Relaxed crystal structures

Hf3Ti7Ga3Sb3 (P-62m), relaxed in r2SCAN+rVV10:
{"group": "P-62m", "cell": {"a": 7.941, "c": 5.328}, "sites": [["Hf", "3f", 0.2344, 0, 0], ["Ti", "3g", 0.7433, 0, 0.5], ["Ti", "4h", "1/3", "2/3", 0.2603], ["Ga", "3g", 0.3853, 0, 0.5], ["Sb", "3f", 0.5947, 0, 0]]}

LiTi5Sb3 (P63/mcm), relaxed in r2SCAN+rVV10:
{"group": "P6_3/mcm", "cell": {"a": 8.141, "c": 5.555}, "sites": [["Ti", "4d", "1/3", "2/3", 0], ["Ti", "6g", 0.2849, 0, 0.25], ["Li", "2b", 0, 0, 0], ["Sb", "6g", 0.6273, 0, 0.25]]}
